Relaxed structures from a DFT study of amorphous Ta48Al12C40; melt-quenched

They can include metastable forms, forms that only their symmetry keeps from distorting, and reference structures, such as a clean host or a free molecule. Many lattices were held, and may come from another functional. Learned potentials proposed many of the starting structures, and made any amorphous part.

A cell of the glass (17 Al, 56 C and 67 Ta atoms), relaxed in PBEsol with its volume free:
140
Lattice="12.201 0 0 0 12.201 0 0 0 12.201" pbc="T T T"
Ta 12.119 2.281 0.148
Ta 11.867 8.427 0.131
Ta 0.093 11.396 0.127
Al 9.327 2.497 0.188
Al 5.537 7.456 0.26
C 1.901 3.185 0.366
Al 4.427 5.065 0.376
C 9.945 0.462 0.45
C 3.458 0.618 0.474
Ta 6.067 10.336 0.453
Ta 9.253 7.107 0.689
C 8.48 5.112 0.91
Al 0.965 6.11 0.871
Ta 6.858 3.598 1.058
C 11.186 6.589 1.085
C 10.994 10.09 1.223
Ta 3.857 2.594 1.324
C 5.877 1.643 1.462
C 1.568 8.141 1.499
Ta 7.812 0.571 1.563
Ta 10.682 4.565 1.651
C 7.875 10.51 1.654
Al 1.797 0.28 1.913
Ta 4.653 12.098 2.047
C 11.779 2.623 2.142
Ta 3.793 8.722 2.073
Ta 6.928 8.509 2.246
Al 10.938 0.69 2.252
C 5.271 7.098 2.319
Ta 1.445 3.659 2.542
Ta 0.375 9.904 2.612
C 5.332 10.074 2.627
C 8.898 7.697 2.724
Ta 9.52 9.769 2.748
C 0.329 5.444 2.936
Ta 8.032 5.68 2.919
Ta 4.868 5.043 3.076
C 6.72 4.027 3.223
C 3.761 3.161 3.351
Ta 1.506 7.177 3.37
Ta 10.784 6.884 3.451
Ta 5.782 2.071 3.573
C 9.899 4.728 3.569
Ta 6.924 11.146 3.686
C 10.941 11.071 3.673
C 7.76 0.951 3.787
Ta 8.505 2.954 3.894
Ta 11.27 2.804 4.144
C 3.278 8.201 4.137
C 2.159 11.185 4.124
C 4.955 0.247 4.216
Ta 2.912 1.228 4.193
C 12.188 8.353 4.2
C 1.441 2.945 4.533
Ta 4.117 10.516 4.453
Ta 5.371 7.587 4.578
Ta 0.276 12.041 4.604
Ta 9.495 0.071 4.768
Ta 8.168 8.061 4.768
C 8.608 10.196 4.775
Ta 0.76 4.952 5.182
C 4.678 5.71 5.238
Ta 1.6 9.306 5.196
Ta 6.614 4.665 5.322
Ta 10.773 9.545 5.321
Ta 3.508 3.845 5.366
C 3.685 8.657 5.481
C 11.227 1.167 5.649
Ta 9.684 5.276 5.622
C 9.925 7.458 5.773
Ta 2.859 6.715 5.872
C 8.295 3.562 6.001
C 11.328 3.883 6.031
Al 7.374 1.654 6.1
C 0.285 10.634 6.219
Ta 5.025 0.304 6.361
Ta 0.771 2.317 6.407
Ta 7.079 10.167 6.41
Al 11.796 7.28 6.46
C 6.535 8.06 6.456
Ta 2.262 11.667 6.684
Ta 9.942 2.43 6.805
C 0.995 5.996 7.029
Ta 4.375 9.443 7.258
Al 5.369 3.2 7.446
Ta 5.604 6.286 7.385
Ta 11.472 12.069 7.395
Ta 8.377 7.716 7.593
C 8.537 9.889 7.825
C 5.84 11.181 7.841
C 1.138 0.758 7.915
Ta 8.105 4.637 7.932
Ta 2.681 4.837 7.925
Ta 0.552 9.428 7.948
Ta 11.546 4.698 7.974
Ta 3.034 1.896 8.132
Ta 8.596 12.094 8.062
C 1.309 3.404 8.375
C 2.642 10.27 8.367
C 11.282 7.943 8.46
C 10.306 1.221 8.557
Al 3.297 7.482 8.768
Al 0.793 6.827 8.906
C 7.397 6.365 9.037
C 4.25 5.61 9.134
Ta 4.192 11.673 9.135
C 11.679 10.758 9.178
Ta 0.058 2.067 9.26
Ta 9.978 9.587 9.303
C 1.008 4.402 9.412
Ta 9.575 2.878 9.647
C 9.998 4.935 9.608
Ta 6.92 10.432 9.555
Ta 1.373 11.544 9.597
C 4.287 1.506 9.808
Al 6.906 2.823 9.772
Ta 10.592 6.892 10.111
C 8.752 11.292 10.143
Ta 4.388 3.609 10.192
Ta 10.599 0.091 10.346
Al 5.765 6.033 10.278
Al 4.886 8.926 10.289
Ta 2.437 5.659 10.637
Ta 7.665 7.951 10.629
C 5.201 11.008 10.821
C 0.433 0.789 10.908
Al 7.983 0.755 10.923
Al 11.781 4.549 10.881
C 0.365 6.593 10.946
Ta 8.254 5.08 10.992
Ta 2.469 1.535 11.142
C 9.74 8.524 11.223
C 6.203 4.288 11.264
C 1.259 9.91 11.427
Ta 5.373 0.81 11.566
C 2.936 3.708 11.707
Al 2.343 8.185 11.715
Ta 3.182 10.854 11.881
C 4.186 8.95 12.168
Ta 9.291 10.429 12.173

A cell of the glass (17 Al, 56 C and 67 Ta atoms), relaxed in PBEsol with its volume free:
140
Lattice="12.1378 0 0 0 12.1378 0 0 0 12.1378" pbc="T T T"
C 4.911 0.265 0.088
C 10.151 0.4 0.179
C 9.737 3.412 0.313
Ta 3.643 8.843 0.299
C 10.922 9.368 0.391
Ta 9.389 7.992 0.468
Ta 3.021 11.785 0.59
Al 6.291 7.948 0.711
Al 1.497 6.714 0.817
C 7.776 9.335 0.853
Ta 0.816 9.627 1.042
Ta 6.113 10.743 1.068
Ta 12.107 0.346 1.349
Ta 8.219 4.534 1.299
Ta 9.208 10.898 1.258
C 7.624 0.13 1.429
Ta 11.697 3.498 1.516
Ta 2.526 2.9 1.599
Ta 9.075 1.738 1.671
C 7.089 2.89 1.797
Al 11.082 6.364 1.758
Al 4.006 6.46 1.767
Ta 5.797 1.265 1.882
C 4.038 10.375 1.994
C 2.188 0.817 2.153
Ta 5.164 4.026 2.214
C 0.348 7.687 2.396
C 9.426 7.48 2.497
C 11.247 1.767 2.69
C 3.155 4.71 2.665
C 12.102 10.81 2.746
Al 6.585 6.324 2.865
Ta 7.805 8.873 2.948
C 11.347 4.784 3.028
Al 2.193 8.138 3.031
Ta 10.821 9.107 3.022
Ta 4.902 8.708 3.127
Ta 2.092 11.05 3.174
C 8.224 5.103 3.258
C 9.155 10.521 3.367
Al 4.83 11.449 3.623
Ta 7.549 11.897 3.643
Ta 1.079 1.726 3.743
Ta 1.335 4.771 3.789
Ta 10.581 12.133 3.815
C 8.901 1.445 3.889
Al 4.04 2.142 4.14
Ta 7.269 2.954 4.051
Ta 10.488 3.067 4.24
C 5.421 4.066 4.285
C 11.275 5.479 4.259
C 8.672 4.48 4.424
Ta 4.06 5.827 4.506
Ta 9.353 6.596 4.453
C 2.143 6.813 4.64
Ta 0.117 7.342 4.822
C 1.249 0.017 5.089
C 0.44 3.171 5.126
C 10.6 8.676 5.056
C 4.803 7.849 5.151
Al 6.818 7.269 5.347
C 1.971 10.914 5.282
Ta 2.898 8.981 5.554
Ta 5.883 9.826 5.621
Ta 9.098 10.203 5.562
Ta 12.054 10.361 5.695
C 7.365 11.475 5.86
Ta 8.796 1.085 6.005
C 10.464 11.802 6.084
C 7.099 2.416 6.246
Ta 2.309 3.319 6.252
Ta 5.295 3.673 6.325
C 4.305 10.945 6.31
Ta 5.692 0.627 6.386
Ta 11.845 1.402 6.37
C 3.99 1.947 6.395
C 10.162 2.952 6.385
Ta 11.64 4.657 6.373
Ta 8.388 4.179 6.484
C 3.737 5.109 6.547
C 8.47 6.492 6.584
Ta 1.965 6.306 6.695
Ta 2.731 0.153 6.794
Ta 10.166 7.804 6.872
C 12.041 6.815 6.957
Ta 4.623 7.021 7.207
C 8.899 9.429 7.503
C 2.785 8.146 7.56
C 1.204 4.486 7.705
Ta 7.221 8.195 7.844
Ta 0.686 8.646 7.884
Ta 7.44 11.06 8.115
Ta 4.096 9.8 8.21
Ta 7.419 2.028 8.414
Al 0.3 11.432 8.377
C 5.833 0.382 8.516
Ta 10.245 3.19 8.542
C 2.307 11.185 8.544
Ta 9.884 0.259 8.596
C 11.707 1.308 8.607
C 8.186 4.04 8.6
Ta 3.171 4.703 8.654
Ta 8.982 5.958 8.698
Ta 4.602 2.183 8.758
Ta 12.05 5.833 8.927
Ta 1.026 2.727 8.962
Ta 6.136 4.957 9.053
C 6.217 9.626 9.178
Ta 9.945 9.014 9.305
C 4.383 6.214 9.387
C 7.234 6.812 9.367
C 11.987 9.657 9.611
Ta 2.614 7.489 9.678
Al 2.855 0.533 9.803
C 9.085 1.799 9.832
C 6.191 2.975 9.935
C 9.016 10.949 9.877
C 11.667 3.925 10.028
Ta 5.483 7.802 10.175
C 10.121 7.058 10.273
C 3.854 9.281 10.315
Ta 1.844 10.179 10.384
Ta 5.265 11.186 10.39
Ta 8.131 3.513 10.712
Al 3.14 3.02 10.852
Ta 7.633 9.65 10.873
Ta 11.98 7.957 10.99
Ta 10.766 2.105 11.124
Al 7.981 6.407 11.121
Ta 11.121 10.988 11.099
Ta 8.201 0.341 11.193
Ta 10.454 5.214 11.34
Ta 1.067 4.529 11.378
Al 3.588 5.599 11.355
Al 1.212 1.631 11.548
C 6.139 0.673 11.734
C 1.771 8.296 11.673
Al 5.528 2.705 11.771
C 0.963 11.472 11.835
Al 5.977 5.329 12.121

A cell of the glass (17 Al, 56 C and 67 Ta atoms), relaxed in PBEsol with its volume free:
140
Lattice="12.2129 0 0 0 12.2129 0 0 0 12.2129" pbc="T T T"
C 8.041 0.873 0.143
Ta 1.596 2.593 0.094
C 8.703 7.62 0.329
Ta 9.781 9.611 0.334
Ta 7.591 5.703 0.391
C 5.345 5.575 0.492
C 5.019 8.832 0.497
Ta 10.216 0.711 0.587
C 11.654 2.823 0.625
Al 4.591 1.723 0.809
Al 0.039 5.298 0.773
Ta 2.258 12.075 0.949
C 1.284 10.145 0.982
C 3.356 3.383 1.196
Ta 9.871 3.952 1.444
Ta 0.1 8.352 1.399
Ta 6.944 8.541 1.416
Ta 7.616 11.349 1.583
Ta 4.064 7.162 1.673
Ta 4.735 10.6 1.687
C 7.581 4.081 1.837
C 9.799 11.214 1.849
Ta 7.75 2.025 1.886
Ta 5.265 4.129 2.06
Ta 9.793 7.007 2.073
C 3.855 0.339 2.275
Ta 2.26 4.949 2.294
C 1.942 7.289 2.303
Ta 12.033 11.254 2.272
C 9.806 2.031 2.474
Ta 11.962 2.005 2.649
C 7.731 6.949 2.713
Ta 2.355 9.388 2.696
Ta 2.808 2.18 2.947
C 0.847 6.594 2.964
Al 10.209 9.53 2.963
C 6.454 9.973 2.951
C 1.167 3.499 3.325
C 4.09 5.565 3.259
C 7.474 0.547 3.361
Ta 5.455 1.01 3.403
C 0.195 9.537 3.528
Ta 9.543 0.186 3.587
Ta 11.792 4.92 3.677
Ta 8.253 5.043 3.664
Ta 5.944 6.558 3.723
C 4.64 2.777 3.967
C 11.665 0.243 4.055
C 10.119 6.329 4.064
Al 3.626 11.339 4.087
Ta 2.651 6.826 4.421
Ta 11.902 7.697 4.429
Ta 8.759 7.998 4.395
Ta 5.023 8.93 4.38
Al 1.366 0.311 4.641
Ta 9.844 3.033 4.556
Ta 6.995 11.126 4.622
C 9.079 10.292 4.836
Ta 4.4 4.435 5.103
C 6.622 5.208 5.174
Ta 11.293 10.678 5.197
C 5.13 12.151 5.23
Ta 1.749 9.75 5.341
Al 7.797 1.478 5.445
Ta 1.361 3.18 5.422
Al 3.98 1.602 5.67
C 11.585 4.153 5.715
C 2.423 4.996 5.694
Ta 11.268 1.289 5.982
C 1.242 7.804 5.957
Ta 10.045 5.8 6.095
C 8.797 7.508 6.419
Ta 7.861 4.016 6.476
Al 5.793 6.566 6.547
Ta 7.38 9.084 6.506
Ta 0.705 5.857 6.605
C 5.236 8.632 6.56
C 9.394 2.297 6.659
Al 9.055 11.463 6.678
Ta 4.554 10.671 6.763
Ta 3.245 7.914 6.944
Al 10.581 8.439 6.917
C 11.062 11.667 7.007
C 0.645 2.01 7.272
C 2.532 10.03 7.353
Ta 1.058 11.75 7.522
Al 5.59 3.226 7.586
Al 3.363 5.054 7.586
Ta 10.799 3.478 7.831
C 0.94 3.214 7.981
C 9.208 4.963 7.959
Ta 2.988 2.282 8.109
C 1.897 6.414 8.242
Ta 0.905 8.693 8.215
Ta 8.117 1.709 8.318
Ta 8.144 6.775 8.266
Al 5.293 0.747 8.52
Ta 7.086 10.903 8.508
C 7.556 8.872 8.58
Ta 5.489 8.48 8.699
C 8.796 12.007 8.699
Al 11.23 6.404 8.831
C 2.431 0.349 8.948
C 5.052 10.651 8.935
C 0.091 10.546 9.068
Ta 10.796 12.077 9.099
Al 5.611 5.622 9.167
Ta 3.024 10.524 9.391
Ta 1.378 4.564 9.536
C 9.6 2.6 9.617
C 9.637 7.383 9.635
Ta 0.714 1.657 9.679
C 10.857 1.965 9.664
Ta 3.198 7.181 9.667
Ta 8.259 4.271 9.775
Ta 10.745 9.176 9.83
Al 4.855 3.257 10.08
C 1.921 8.903 10.143
C 2.718 3.071 10.402
C 7.115 6.191 10.368
Ta 7.923 8.364 10.647
Ta 3.494 0.914 10.691
C 12.013 5.501 10.724
Ta 8.419 11.599 10.85
Al 6.456 1.291 11.028
Ta 10.974 3.669 10.991
Ta 0.868 7.29 11.069
Ta 5.624 10.329 11.118
C 10.463 11.256 11.126
Ta 5.368 7.218 11.378
Ta 0.307 10.775 11.361
C 1.24 0.608 11.454
Ta 10.272 6.601 11.498
C 11.49 8.601 11.648
C 9.194 4.635 11.676
C 3.743 11.199 11.717
Ta 3.452 4.907 11.842
C 3.066 7.008 11.862
Ta 2.918 9.169 12.066
C 7.637 10.04 12.076
